Relaxed structures: R-3m Bi2Se3(0001) on C2/m Sc2Si2O7(010)

6 cells of Bi2Se3(0001) on 3 of Sc2Si2O7(010), with [10-10] along [101]; the film is strained by +3.0% and −3.1% in the plane and +0.2% along its normal. The learned potential PET-MAD placed the film on the substrate, for up to three pairs of terminations. DFT then relaxed up to 6 Å on each side of the interface, with the rest of the substrate held and the rest of the film rigid, and the same atoms of each slab alone.

The interface (36 Bi, 105 O, 30 Sc, 54 Se and 30 Si atoms), relaxed in r2SCAN+rVV10:
255
Lattice="3.2479 6.3531 0 -10.7951 6.3531 0 0 0 64" pbc="T T F"
O 0.714 1.758 7.588
O -6.831 4.596 7.585
O -2.15 4.596 7.585
O -5.4 8.111 7.588
O -0.719 8.111 7.588
O -8.264 10.949 7.585
Sc -5.398 3.176 7.669
Sc -0.717 3.176 7.669
Sc -6.831 9.529 7.669
O -8.455 6.353 8.776
O -3.774 6.353 8.776
O 0.907 6.353 8.776
Si -7.671 4.953 8.914
Si -2.99 4.953 8.914
Si 1.691 4.953 8.914
Si -9.237 7.753 8.915
Si -4.556 7.753 8.915
Si 0.125 7.753 8.915
O -1.839 2.424 9.116
O -4.276 3.931 9.116
O 0.405 3.931 9.116
O -7.953 8.777 9.116
O -3.272 8.777 9.116
O -5.71 10.284 9.116
O 0.653 1.441 10.288
O -6.767 4.913 10.288
O -2.086 4.913 10.288
O -5.461 7.794 10.288
O -0.78 7.794 10.288
O -8.2 11.266 10.288
Sc -5.398 3.177 10.695
Sc -0.717 3.177 10.695
Sc -6.831 9.531 10.695
Sc 0 0.001 11.625
Sc -6.114 6.354 11.625
Sc -1.433 6.354 11.625
O -1.366 1.674 11.941
O -4.749 4.68 11.942
O -0.069 4.68 11.942
O -7.48 8.027 11.941
O -2.799 8.027 11.941
O -6.183 11.034 11.942
Si -2.307 1.752 13.268
O -3.057 3.177 13.268
O 1.624 3.177 13.268
Si -3.807 4.601 13.268
Si 0.874 4.601 13.268
O -7.269 5.679 13.268
O -2.588 5.679 13.268
O 2.093 5.679 13.268
O -9.64 7.027 13.268
O -4.959 7.027 13.268
O -0.278 7.027 13.268
Si -8.421 8.105 13.268
Si -3.74 8.105 13.268
O -4.49 9.53 13.268
Si -5.24 10.954 13.268
O -1.378 1.675 14.609
O -4.736 4.678 14.609
O -0.055 4.678 14.609
O -7.493 8.028 14.609
O -2.811 8.028 14.609
O -6.169 11.031 14.609
Sc 0 0 14.888
Sc -6.114 6.353 14.888
Sc -1.433 6.353 14.888
Sc -5.397 3.177 15.897
Sc -0.717 3.177 15.897
Sc -6.831 9.53 15.897
O 0.662 1.502 16.176
O -6.776 4.851 16.176
O -2.095 4.851 16.176
O -5.452 7.855 16.176
O -0.771 7.855 16.176
O -8.209 11.204 16.176
O -1.872 2.503 17.517
O -4.242 3.85 17.517
O 0.439 3.85 17.517
Si -7.705 4.929 17.517
Si -3.024 4.929 17.517
Si 1.657 4.929 17.517
O -8.455 6.353 17.517
O -3.774 6.353 17.517
O 0.907 6.353 17.517
Si -9.204 7.778 17.517
Si -4.523 7.778 17.517
Si 0.158 7.778 17.517
O -7.986 8.856 17.517
O -3.305 8.856 17.517
O -5.675 10.203 17.517
O 0.662 1.502 18.857
O -6.776 4.851 18.857
O -2.095 4.851 18.857
O -5.452 7.855 18.857
O -0.771 7.855 18.857
O -8.209 11.204 18.857
Sc -5.397 3.177 19.136
Sc -0.717 3.177 19.136
Sc -6.831 9.53 19.136
Sc 0 0 20.145
Sc -6.114 6.353 20.145
Sc -1.433 6.353 20.145
O -1.378 1.675 20.424
O -4.736 4.678 20.424
O -0.055 4.678 20.424
O -7.493 8.028 20.424
O -2.811 8.028 20.424
O -6.169 11.031 20.424
Si -2.307 1.752 21.765
O -3.057 3.177 21.765
O 1.624 3.177 21.765
Si -3.807 4.601 21.765
Si 0.874 4.601 21.765
O -7.269 5.679 21.765
O -2.588 5.679 21.765
O 2.093 5.679 21.765
O -9.64 7.027 21.765
O -4.959 7.027 21.765
O -0.278 7.027 21.765
Si -8.421 8.105 21.765
Si -3.74 8.105 21.765
O -4.49 9.53 21.765
Si -5.24 10.954 21.765
O -1.37 1.678 23.098
O -4.738 4.688 23.096
O -0.063 4.675 23.098
O -7.488 8.02 23.096
O -2.79 8.024 23.089
O -6.192 11.034 23.089
Sc -0.006 0.008 23.406
Sc -1.428 6.344 23.405
Sc -6.114 6.353 23.393
Sc -5.376 3.174 24.327
Sc -6.851 9.532 24.331
Sc -0.718 3.176 24.365
O 0.637 1.483 24.734
O -6.786 4.897 24.691
O -2.066 4.877 24.742
O -5.443 7.798 24.701
O -0.76 7.782 24.743
O -8.223 11.279 24.75
O -4.274 3.939 25.929
O -7.952 8.772 25.935
O -3.266 8.809 25.889
O -5.717 10.254 25.893
O -1.852 2.422 25.968
O 0.416 3.92 25.974
Si -7.705 4.953 26.046
Si -2.976 4.942 26.108
Si 1.695 4.957 26.142
Si 0.111 7.745 26.137
Si -9.249 7.764 26.099
Si -4.519 7.752 26.054
O -8.508 6.341 26.163
O -3.712 6.368 26.193
O 0.899 6.349 26.334
Sc -5.435 3.217 27.376
Sc -0.717 3.162 27.435
O -6.867 4.654 27.384
O -5.356 8.068 27.39
O -0.801 8.088 27.43
Sc -6.797 9.498 27.383
O -8.193 10.971 27.442
O 0.712 1.719 27.451
O -2.145 4.612 27.458
Se -2.369 2.043 29.945
Se -9.626 6.241 29.925
Se 0.911 4.161 29.962
Se -2.602 6.291 29.966
Se -5.972 4.014 30.124
Se -6.313 8.477 30.096
Bi -1.377 4.17 31.547
Bi 2.049 6.337 31.455
Bi -4.883 6.246 31.567
Bi -1.561 8.339 31.605
Bi -8.652 8.397 31.559
Bi -5.261 10.608 31.596
Se -0.232 2.099 33.508
Se -3.82 4.289 33.498
Se -0.309 6.288 33.536
Se -7.39 6.389 33.499
Se -3.913 8.406 33.46
Se -7.546 10.555 33.47
Bi -2.582 2.164 35.429
Bi -6.181 4.282 35.429
Bi 0.841 4.282 35.429
Bi -9.779 6.4 35.429
Bi -2.757 6.4 35.429
Bi -6.356 8.517 35.429
Se -1.524 4.298 36.988
Se -5.122 6.416 36.988
Se 1.899 6.416 36.988
Se -8.721 8.534 36.988
Se -1.699 8.534 36.988
Se -5.298 10.652 36.988
Se -0.185 2.12 39.748
Se -3.784 4.238 39.748
Se -7.382 6.356 39.748
Se -0.36 6.356 39.748
Se -3.959 8.473 39.748
Se -7.557 10.591 39.748
Bi -2.55 2.14 41.306
Bi -6.148 4.258 41.306
Bi 0.874 4.258 41.306
Bi -9.746 6.376 41.306
Bi -2.725 6.376 41.306
Bi -6.323 8.493 41.306
Se -1.484 4.269 43.245
Se -5.082 6.387 43.245
Se 1.94 6.387 43.245
Se -8.68 8.505 43.245
Se -1.659 8.505 43.245
Se -5.257 10.622 43.245
Bi -0.242 2.164 45.187
Bi -3.84 4.282 45.187
Bi -7.438 6.4 45.187
Bi -0.417 6.4 45.187
Bi -4.015 8.517 45.187
Bi -7.614 10.635 45.187
Se -2.607 2.181 46.746
Se -6.205 4.298 46.746
Se 0.817 4.298 46.746
Se -9.803 6.416 46.746
Se -2.782 6.416 46.746
Se -6.38 8.534 46.746
Se -1.443 4.238 49.506
Se -5.041 6.356 49.506
Se 1.98 6.356 49.506
Se -8.64 8.473 49.506
Se -1.618 8.473 49.506
Se -5.217 10.591 49.506
Bi -0.209 2.14 51.065
Bi -3.807 4.258 51.065
Bi -7.406 6.376 51.065
Bi -0.384 6.376 51.065
Bi -3.983 8.493 51.065
Bi -7.581 10.611 51.065
Se -2.597 2.183 52.98
Se -6.195 4.301 52.98
Se 0.827 4.301 52.98
Se -9.793 6.418 52.98
Se -2.772 6.418 52.98
Se -6.37 8.536 52.98
Bi -1.564 4.341 54.917
Bi -5.162 6.459 54.917
Bi 1.859 6.459 54.917
Bi -8.761 8.577 54.917
Bi -1.739 8.577 54.917
Bi -5.337 10.695 54.917
Se -0.332 2.245 56.458
Se -3.931 4.362 56.458
Se -7.529 6.48 56.458
Se -0.508 6.48 56.458
Se -4.106 8.598 56.458
Se -7.704 10.716 56.458

The strained slab of R-3m Bi2Se3(0001) alone (36 Bi and 54 Se atoms), relaxed in r2SCAN+rVV10:
90
Lattice="3.2479 6.3531 0 -10.7951 6.3531 0 0 0 40.32" pbc="T T F"
Se -2.452 2.03 6.949
Se -6.051 4.15 6.947
Se -9.647 6.266 6.948
Se -6.227 8.383 6.948
Se 0.972 4.148 6.951
Se -2.624 6.267 6.951
Bi -1.399 4.169 8.488
Bi -4.997 6.288 8.488
Bi 2.025 6.289 8.487
Bi -8.596 8.406 8.489
Bi -1.575 8.409 8.487
Bi -5.174 10.524 8.487
Se -0.189 2.091 10.425
Se -3.787 4.208 10.426
Se -7.386 6.326 10.425
Se -0.365 6.327 10.424
Se -3.962 8.444 10.426
Se -7.559 10.564 10.426
Bi -2.586 2.138 12.344
Bi -6.184 4.256 12.344
Bi 0.837 4.256 12.344
Bi -9.782 6.373 12.344
Bi -2.761 6.373 12.344
Bi -6.359 8.491 12.344
Se -1.527 4.272 13.903
Se -5.126 6.39 13.903
Se 1.896 6.39 13.903
Se -8.724 8.508 13.903
Se -1.703 8.508 13.903
Se -5.301 10.625 13.903
Se -0.189 2.094 16.663
Se -3.787 4.212 16.663
Se -7.385 6.329 16.663
Se -0.364 6.329 16.663
Se -3.962 8.447 16.663
Se -7.56 10.565 16.663
Bi -2.553 2.114 18.221
Bi -6.151 4.232 18.221
Bi 0.87 4.232 18.221
Bi -9.75 6.349 18.221
Bi -2.728 6.349 18.221
Bi -6.327 8.467 18.221
Se -1.487 4.243 20.16
Se -5.085 6.361 20.16
Se 1.936 6.361 20.16
Se -8.684 8.478 20.16
Se -1.662 8.478 20.16
Se -5.261 10.596 20.16
Bi -0.245 2.138 22.102
Bi -3.844 4.256 22.102
Bi -7.442 6.373 22.102
Bi -0.42 6.373 22.102
Bi -4.019 8.491 22.102
Bi -7.617 10.609 22.102
Se -2.61 2.154 23.661
Se -6.208 4.272 23.661
Se 0.813 4.272 23.661
Se -9.807 6.39 23.661
Se -2.785 6.39 23.661
Se -6.384 8.508 23.661
Se -1.447 4.212 26.421
Se -5.045 6.329 26.421
Se 1.977 6.329 26.421
Se -8.643 8.447 26.421
Se -1.622 8.447 26.421
Se -5.22 10.565 26.421
Bi -0.213 2.114 27.98
Bi -3.811 4.232 27.98
Bi -7.409 6.349 27.98
Bi -0.388 6.349 27.98
Bi -3.986 8.467 27.98
Bi -7.584 10.585 27.98
Se -2.6 2.157 29.895
Se -6.198 4.275 29.895
Se 0.823 4.275 29.895
Se -9.797 6.392 29.895
Se -2.775 6.392 29.895
Se -6.374 8.51 29.895
Bi -1.567 4.315 31.832
Bi -5.166 6.433 31.832
Bi 1.856 6.433 31.832
Bi -8.764 8.551 31.832
Bi -1.742 8.551 31.832
Bi -5.341 10.668 31.832
Se -0.336 2.218 33.373
Se -3.934 4.336 33.373
Se -7.533 6.454 33.373
Se -0.511 6.454 33.373
Se -4.11 8.572 33.373
Se -7.708 10.689 33.373
